Monoclinic BaSr3Mg2Sb3As from first principles

This crystal was derived from Ba2MgP2 (Cmc21; itself a constructed crystal) by replacing 75% of the Ba by Sr in an ordered pattern, then replacing P by Sb, then replacing 25% of the Sb by As in an ordered pattern.

Method
r2SCAN: meta-GGA DFT, gave the structure
HSE06: hybrid DFT, relaxed for itself
PBEsol: plane-wave DFT, relaxed for itself

Computing times, on virtual CPUs of a shared AMD EPYC server
Method | k-points | One run
r2SCAN | 5×3×5 | 1.9 min on 1 CPU
PBEsol | 5×3×5 | 64 s on 1 CPU
HSE06 | 4×2×4 | 88 s on 2 CPUs
One run is the wall time to compute the 10-atom cell from scratch, at fixed geometry with those k-points, plus any analysis of its bands, orbitals and charges, which differs between methods. Semilocal runs correct the energies, forces and stresses of HSE06 for a coarse k-mesh, and a single run's time leaves them out.

Spin-orbit coupling is left out of the properties listed below, though the crystal holds Sb. The HSE06 k-mesh is coarse, which can put its gap about 0.05 eV off.

Structure
{"space_group": "Cm (No. 8)", "abc_angstrom": [17.439, 4.689, 8.366], "angles": [90, 90.18, 90], "sites": [["Mg", "2a", 0.593, 0, 0.3565], ["Mg", "2a", 0.4017, 0, 0.85], ["As", "2a", 0.8317, 0, 0.7768], ["Sb", "2a", 0.1768, 0, 0.2789], ["Sb", "2a", 0.5619, 0, 0.6988], ["Sb", "2a", 0.4338, 0, 0.2127], ["Sr", "2a", 0.9568, 0, 0.5082], ["Ba", "2a", 0.0378, 0, 0.0015], ["Sr", "2a", 0.7954, 0, 0.1446], ["Sr", "2a", 0.2112, 0, 0.6638]]}

Stability
At 0 K, r2SCAN finds no imaginary vibration at the zone centre. Its r2SCAN energy of mixing from BaSr3Mg2Sb4 and BaSr3Mg2As4 in the Cm structure is +6 meV/atom.

Properties
Property | Method and value
Band gap (eV) | r2SCAN gives 1.23, HSE06 gives 1.44, PBEsol gives 0.83
Formation energy (eV/atom) | r2SCAN gives −1.152, HSE06 gives −1.095, PBEsol gives −0.961
Volume per atom (Å³) | r2SCAN gives 34.20, HSE06 gives 34.07, PBEsol gives 32.99
Mean static permittivity | r2SCAN gives 14.8

In r2SCAN the gap is indirect; the valence edge is mainly Sb p; the conduction edge is mainly Sr d and Ba d.